Relaxed structures from a DFT study of a regular O atom near the interface of amorphous Al2O3 on amorphous InGa3Zn2O8

They can include metastable forms and reference structures, such as a clean host or a free molecule. Learned potentials proposed many of the starting structures, and made any amorphous part.

A reaction's end (Al52Ga30HIn10O158Zn20, charge +1), relaxed in HSE06:
271
Lattice="11 0 0 0 11 0 0 0 25.3497" pbc="T T T"
Ga 8.352 3.942 0.247
O 7.845 9.362 0.225
O 0.26 9.901 0.278
In 2.52 3.901 0.396
Zn 7.488 0.295 0.689
Zn 3.574 0.704 0.671
O 5.617 7.199 0.744
Ga 5.535 5.242 0.944
Ga 9.563 9.092 0.924
Ga 3.408 7.328 0.979
O 3.676 5.468 1.121
O 5.774 3.193 1.197
O 8.912 5.497 1.208
In 10.942 6.193 1.222
O 1.489 7.716 1.185
O 0.315 1.002 1.736
O 2.951 2.322 1.68
O 8.951 2.894 1.656
Zn 10.905 2.891 1.675
O 3.26 10.154 1.756
Zn 1.423 9.71 1.881
O 8.96 10.542 2.141
O 6.272 0.382 2.21
O 9.865 7.808 2.334
O 0.698 4.51 2.364
Ga 6.045 2.126 2.621
O 3.906 7.832 2.734
O 5.993 5.514 2.782
Zn 8.303 6.451 2.831
Ga 10.262 0.396 3.129
O 7.234 8.024 3.123
Zn 8.638 3.779 3.304
Ga 5.597 7.301 3.257
Ga 2.825 2.045 3.463
Ga 3.832 9.921 3.46
In 7.269 10.029 3.472
O 0.361 9.862 3.596
O 4.65 2.569 3.866
Zn 4.776 4.605 3.917
O 7.261 2.506 3.962
O 0.93 6.755 3.976
Ga 10.704 8.116 3.953
Ga 1.251 4.84 4.083
O 2.854 0.392 4.16
O 10.015 1.845 4.296
Zn 2.807 7.154 4.274
O 8.681 5.299 4.431
O 5.401 9.793 4.39
O 1.749 2.98 4.582
O 3.091 5.223 4.676
O 8.608 10.725 4.931
O 2.931 8.939 5.001
O 5.102 7.234 5.099
Zn 1.582 10.361 5.119
Ga 8.319 1.582 5.198
Ga 5.504 2.5 5.56
O 5.899 4.304 5.639
O 9.998 8.043 5.63
Zn 10.744 2.889 5.845
O 0.505 4.707 5.832
Ga 4.586 8.85 5.934
O 6.682 1.217 6.152
In 7.793 5.022 6.335
Zn 4.793 5.906 6.394
O 8.776 2.939 6.51
In 2.463 3.867 6.507
Zn 10.765 6.363 6.452
O 4.069 2.457 6.736
In 9.135 9.641 6.666
O 0.559 10.29 6.706
O 4.529 10.434 6.959
O 7.118 9.192 7.218
Ga 6.29 10.809 7.319
O 0.996 2.493 7.428
O 6.32 6.051 7.634
O 1.222 7.056 7.564
O 3.633 5.116 7.733
O 9.207 5.985 7.672
O 4.194 8.038 7.748
Zn 1.487 0.603 7.78
Ga 0.839 8.776 7.815
O 8.945 0.252 8.055
Ga 4.45 1.898 8.438
In 8.035 2.113 8.437
O 10.091 8.891 8.555
Ga 3.856 9.792 8.64
O 6.118 1.112 8.688
Zn 2.829 6.704 8.724
In 6.121 7.851 8.79
O 3.158 0.714 8.866
O 7.098 3.941 8.857
Ga 5.401 4.838 8.88
O 2.051 9.5 8.917
Ga 9.364 7.3 9.068
Ga 0.423 2.713 9.209
Zn 8.748 4.824 9.363
O 9.67 3.109 9.499
O 0.321 0.861 9.617
O 4.508 3.298 9.621
O 5.434 9.687 9.64
Ga 9.651 10.85 9.76
O 1.608 3.95 9.877
O 7.775 7.453 9.919
O 4.861 6.289 9.953
O 9.926 6.083 10.347
Zn 1.933 -0.001 10.373
Zn 6.324 0.209 10.55
O 8.236 0.996 10.505
O 2.022 6.88 10.627
Ga 3.121 3.366 10.822
In 0.661 5.38 11.199
O 2.981 9.748 11.348
O 10.126 9.971 11.301
O 2.526 1.742 11.476
Zn 7.985 6.415 11.647
In 9.138 2.574 11.654
Ga 4.532 6.335 11.777
Ga 2.202 8.221 11.905
O 3.662 4.636 12.048
O 5.384 0.966 12.081
O 10.941 3.523 12.071
O 8.181 4.447 12.07
H 10.328 0.187 12.17
O 6.169 6.891 12.387
Zn 3.789 0.022 12.536
O 10.454 1.03 12.73
Ga 1.258 1.525 12.796
Ga 9.917 9.02 12.843
O 3.551 7.432 12.956
O 8.545 7.827 12.974
O 0.68 8.278 13.049
O 0.621 5.622 13.297
Ga 6.275 1.777 13.431
O 2.078 0.04 13.527
O 8.138 1.937 13.557
Ga 6.782 8.208 13.561
O 6.098 3.593 13.69
Al 0.129 4.034 13.841
Zn 4.22 4.1 13.78
Al 7.844 4.168 13.784
O 6.573 9.998 13.821
O 1.363 2.779 14.04
Al 0.723 7.016 14.312
O 9.748 10.025 14.426
O 9.504 3.986 14.575
Ga 9.403 0.885 14.659
O 7.519 5.636 14.785
Al 3.782 7.469 14.803
O 4.253 5.675 15.006
O 5.562 1.336 15.136
O 5.794 7.601 15.104
O 3.416 9.259 15.106
Al 2.068 10.446 15.166
O 2.14 6.763 15.259
O 10.354 7.269 15.359
Al 6.481 10.799 15.358
O 3.346 3.405 15.497
Al 5.908 5.791 15.649
O 10.549 1.886 15.84
Al 1.511 2.497 15.819
Al 2.575 5.095 15.849
Al 8.782 6.499 15.77
O 0.844 4.27 15.851
Al 9.994 8.993 15.942
O 8.072 0.324 15.964
O 0.72 9.644 16.039
O 2.328 0.944 16.051
O 8.304 8.229 16.096
Al 4.844 2.679 16.182
Al 9.847 3.542 16.374
O 5.872 4.119 16.486
O 5.763 9.773 16.56
Al 6.64 8.205 16.764
Al 4.105 9.303 16.761
O 9.047 5.154 16.924
O 8.16 2.842 16.968
O 4.117 7.594 17.028
O 6.778 6.368 17.177
Al 7.389 4.395 17.374
Al 8.04 1.191 17.515
O 2.65 5.268 17.596
O 2.949 10.179 17.629
O 4.397 1.934 17.672
O 1.629 2.559 17.761
Al 1.203 9.609 17.776
Al 2.769 1.01 17.915
Al 2.933 6.938 18.148
O 10.286 9.113 18.112
O 10.413 3.458 18.187
O 1.486 7.939 18.224
Al 1.281 4.32 18.35
O 6.616 0.601 18.358
O 9.464 0.81 18.487
Al 0.021 1.798 18.545
O 6.936 8.517 18.491
O 0.995 0.209 18.581
O 0.217 5.715 18.595
Al 7.346 6.816 18.948
Al 9.56 5.048 18.956
Al 10.847 7.425 18.951
O 7.602 4.77 19.089
O 9.093 6.851 19.066
Al 5.22 1.539 19.227
Al 9.557 10.242 19.348
Al 6.463 10.04 19.416
O 4.797 9.346 19.637
O 3.483 0.92 19.668
O 3.546 6.775 19.773
O 6.049 2.898 20.145
O 1.972 4.236 20.076
O 6.049 6.425 20.097
O 0.572 1.895 20.249
O 8.062 10.091 20.227
Al 1.084 0.146 20.476
Al 6.228 4.687 20.537
O 5.794 0.45 20.643
Al 4.99 7.823 20.621
O 2.19 9.734 20.596
O 9.868 4.698 20.681
O 0.274 7.492 20.671
Al 3.867 10.459 20.68
Al 3.025 5.486 20.83
O 10.538 10.321 20.772
Al 1.387 3.029 21.256
O 4.453 4.595 21.405
Al 6.66 1.806 21.494
Al 0.125 5.828 21.531
Al 1.809 8.143 21.532
O 6.338 8.607 21.57
O 1.879 6.243 21.928
O 3.677 8.185 21.876
Al 7.696 9.579 21.888
O 8.334 2.351 21.992
O 7.266 4.877 22.039
Al 8.954 4.217 22.156
O 1.092 0.401 22.272
O 2.764 2.444 22.26
O 0.484 3.974 22.402
O 3.991 10.924 22.49
Al 10.712 10.18 22.588
Al 4.215 3.374 22.663
O 9.181 9.064 22.716
O 9.865 6.04 22.765
O 7.189 0.104 22.852
O 5.702 2.439 22.855
Al 2.559 0.818 23.044
O 0.892 8.824 23.036
Al 6.648 5.771 23.445
Al 8.519 1.36 23.473
O 5.082 6.408 23.46
Al 9.322 7.481 23.539
Al 4.279 7.921 23.481
Al 5.456 10.812 23.519
O 10.024 0.482 23.873
O 9.308 3.799 23.967
O 7.653 7.116 24.029
Al 0.074 3.975 24.075
O 5.457 9.147 24.131
O 4.104 3.476 24.421
O 2.948 8.034 24.638
O 2.136 0.567 24.698
Al 5.763 2.589 24.772
O 6.692 4.596 24.836
Al 1.112 8.397 24.78
O 5.177 0.855 24.915
O 7.583 1.912 24.88
O 0.958 5.157 25.018
O 10.324 7.709 24.991
O 0.544 2.607 25.085
Al 6.64 8.188 25.052
Al 0.424 0.764 25.221

A reaction's end (Al52Ga30HIn10O158Zn20, charge +1), relaxed in HSE06:
271
Lattice="11 0 0 0 11 0 0 0 25.3497" pbc="T T T"
Ga 8.35 3.926 0.242
O 7.837 9.358 0.229
O 0.262 9.899 0.277
In 2.524 3.893 0.378
Zn 7.463 0.291 0.674
Zn 3.579 0.706 0.669
O 5.637 7.191 0.774
Ga 5.537 5.238 0.942
Ga 9.557 9.096 0.923
Ga 3.383 7.313 0.989
O 3.675 5.459 1.119
O 5.763 3.192 1.191
O 8.893 5.49 1.213
In 10.922 6.187 1.22
O 1.474 7.709 1.198
O 0.314 1.002 1.734
O 2.942 2.326 1.684
O 8.954 2.891 1.659
Zn 10.909 2.895 1.671
O 3.249 10.171 1.773
Zn 1.415 9.714 1.884
O 8.952 10.543 2.136
O 6.257 0.388 2.205
O 9.853 7.808 2.341
O 0.665 4.521 2.387
Ga 6.034 2.132 2.619
O 3.891 7.831 2.732
O 5.984 5.504 2.788
Zn 8.29 6.457 2.829
Ga 10.25 0.404 3.12
O 7.221 8.024 3.147
Ga 5.584 7.295 3.238
Zn 8.63 3.796 3.294
Ga 2.807 2.05 3.466
Ga 3.817 9.943 3.476
In 7.25 10.032 3.457
O 0.345 9.866 3.601
O 4.637 2.569 3.868
Zn 4.753 4.605 3.912
O 7.251 2.52 3.956
O 0.915 6.765 4.022
Ga 10.689 8.121 3.958
Ga 1.235 4.847 4.099
O 2.83 0.404 4.181
O 10.01 1.841 4.302
Zn 2.801 7.16 4.274
O 8.676 5.31 4.433
O 5.387 9.814 4.401
O 1.736 2.987 4.591
O 3.077 5.227 4.681
O 8.578 10.736 4.914
O 2.915 8.948 5.005
O 5.081 7.243 5.093
Zn 1.557 10.359 5.127
Ga 8.306 1.595 5.188
Ga 5.489 2.51 5.561
O 5.885 4.312 5.639
O 9.986 8.057 5.646
Zn 10.734 2.89 5.847
O 0.499 4.71 5.855
Ga 4.571 8.855 5.934
O 6.674 1.237 6.161
In 7.781 5.036 6.332
Zn 4.781 5.908 6.384
O 8.76 2.964 6.495
In 2.448 3.862 6.521
Zn 10.755 6.369 6.457
In 9.116 9.66 6.638
O 4.063 2.463 6.748
O 0.537 10.288 6.723
O 4.518 10.438 6.968
O 7.117 9.204 7.235
Ga 6.28 10.818 7.312
O 0.978 2.48 7.434
O 6.304 6.061 7.631
O 1.15 7.074 7.638
O 3.619 5.128 7.732
O 9.189 6.012 7.678
Zn 1.492 0.602 7.788
O 4.171 8.046 7.754
Ga 0.811 8.803 7.858
O 8.949 0.291 7.98
Ga 4.453 1.909 8.45
In 8.013 2.125 8.407
Ga 3.846 9.798 8.649
O 6.114 1.109 8.695
Zn 2.823 6.718 8.717
O 10.061 8.966 8.659
In 6.108 7.85 8.799
O 3.157 0.731 8.885
O 7.084 3.949 8.856
Ga 5.385 4.844 8.88
O 2.037 9.535 8.933
Ga 9.342 7.312 9.069
Ga 0.398 2.708 9.215
Zn 8.737 4.818 9.391
O 9.638 3.088 9.488
O 0.3 0.844 9.626
O 4.495 3.305 9.634
O 5.417 9.678 9.651
Ga 9.651 10.821 9.668
O 1.606 3.952 9.838
O 7.764 7.462 9.934
O 4.855 6.291 9.955
O 9.925 6.094 10.338
Zn 1.951 0.046 10.402
O 8.246 0.917 10.476
Zn 6.317 0.186 10.559
O 2.029 6.91 10.619
Ga 3.094 3.36 10.827
In 0.681 5.404 11.15
O 2.976 9.768 11.369
O 10.11 10.046 11.389
O 2.466 1.762 11.518
In 9.134 2.497 11.654
Zn 7.99 6.382 11.659
Ga 4.537 6.325 11.782
Ga 2.226 8.229 11.919
H 10.231 10.912 11.927
O 10.947 3.512 11.963
O 3.619 4.649 12.041
O 5.358 0.974 12.065
O 8.213 4.42 12.062
O 6.178 6.88 12.377
Zn 3.758 0.054 12.566
O 10.383 1.077 12.842
Ga 1.181 1.54 12.855
Ga 9.937 8.991 12.947
O 3.561 7.424 12.964
O 8.554 7.818 12.958
O 0.694 8.261 13.053
O 0.595 5.613 13.268
Ga 6.225 1.821 13.409
O 2.046 0.062 13.545
Ga 6.786 8.203 13.545
O 8.077 2.039 13.564
O 6.047 3.634 13.655
Al 0.057 4.014 13.681
Zn 4.168 4.111 13.78
Al 7.848 4.099 13.776
O 6.6 9.996 13.783
O 1.322 2.859 14.073
Al 0.734 6.985 14.313
O 9.771 9.999 14.485
Ga 9.472 0.904 14.619
O 9.547 3.981 14.576
O 7.544 5.597 14.767
Al 3.792 7.461 14.823
O 4.266 5.673 15.02
O 5.554 1.331 15.11
O 5.815 7.586 15.086
O 3.425 9.266 15.084
Al 2.071 10.449 15.177
O 2.148 6.73 15.254
Al 6.514 10.809 15.316
O 10.368 7.254 15.355
O 3.351 3.401 15.5
Al 5.935 5.764 15.623
Al 8.796 6.477 15.756
O 8.095 0.359 15.913
O 10.582 1.885 15.875
Al 1.492 2.499 15.855
Al 2.612 5.086 15.895
O 2.339 0.95 16.049
Al 10.017 8.971 16.003
O 0.901 4.258 16.109
O 8.318 8.204 16.092
O 0.752 9.622 16.055
Al 4.852 2.669 16.172
Al 9.888 3.544 16.392
O 5.894 4.096 16.468
O 5.794 9.776 16.517
Al 6.65 8.193 16.741
Al 4.132 9.328 16.731
O 9.062 5.147 16.922
O 8.184 2.84 16.96
O 4.124 7.619 17.003
O 6.781 6.353 17.16
Al 7.405 4.383 17.366
Al 8.067 1.185 17.487
O 2.728 5.285 17.632
O 2.98 10.185 17.626
O 4.417 1.926 17.666
O 1.645 2.513 17.809
Al 1.24 9.603 17.784
Al 2.788 1.011 17.924
O 10.284 9.093 18.084
O 10.407 3.439 18.217
Al 1.271 4.325 18.241
Al 2.971 6.958 18.159
O 1.507 7.937 18.238
O 6.639 0.593 18.336
O 9.473 0.786 18.48
O 6.937 8.511 18.467
O 1 0.179 18.602
Al 0.033 1.784 18.563
O 0.216 5.716 18.57
Al 7.353 6.81 18.933
Al 10.857 7.411 18.948
Al 9.572 5.039 18.958
O 7.606 4.767 19.081
O 9.098 6.847 19.07
Al 5.243 1.534 19.218
Al 9.563 10.222 19.341
Al 6.48 10.042 19.389
O 3.514 0.911 19.667
O 4.826 9.341 19.658
O 3.566 6.795 19.79
O 1.955 4.243 20.043
O 6.058 2.9 20.137
O 6.063 6.428 20.094
O 8.067 10.05 20.222
O 0.567 1.867 20.273
Al 1.082 0.124 20.488
Al 6.236 4.689 20.526
O 5.831 0.451 20.633
Al 5.004 7.818 20.644
O 2.204 9.723 20.598
O 9.87 4.698 20.686
O 0.284 7.48 20.668
Al 3.878 10.452 20.682
Al 3.021 5.474 20.799
O 10.538 10.294 20.773
Al 1.39 3.04 21.226
O 4.455 4.595 21.391
Al 6.667 1.814 21.487
Al 0.138 5.817 21.529
Al 1.821 8.128 21.532
O 6.341 8.577 21.623
O 1.894 6.234 21.921
O 3.683 8.188 21.894
Al 7.697 9.565 21.89
O 8.338 2.347 21.994
O 7.267 4.875 22.038
O 2.761 2.436 22.24
Al 8.956 4.216 22.156
O 1.096 0.365 22.284
O 0.499 3.974 22.398
O 4.003 10.928 22.487
Al 4.211 3.369 22.644
Al 10.713 10.158 22.591
O 9.182 9.054 22.724
O 5.704 2.44 22.846
O 9.88 6.034 22.772
O 7.197 0.089 22.863
Al 2.562 0.816 23.037
O 0.89 8.799 23.04
Al 6.648 5.765 23.444
Al 8.52 1.349 23.471
O 5.082 6.403 23.495
Al 9.323 7.47 23.541
Al 4.278 7.916 23.496
Al 5.462 10.801 23.521
O 10.026 0.476 23.876
O 9.312 3.8 23.966
O 7.657 7.103 24.038
Al 0.077 3.979 24.067
O 5.445 9.144 24.158
O 4.098 3.467 24.405
O 2.144 0.575 24.697
O 2.942 8.025 24.653
Al 5.763 2.593 24.759
O 6.689 4.582 24.831
Al 1.106 8.388 24.785
O 5.187 0.853 24.915
O 7.586 1.916 24.877
O 0.956 5.156 25.026
O 10.316 7.705 25
O 0.547 2.61 25.083
Al 6.639 8.175 25.057
Al 0.427 0.764 25.213
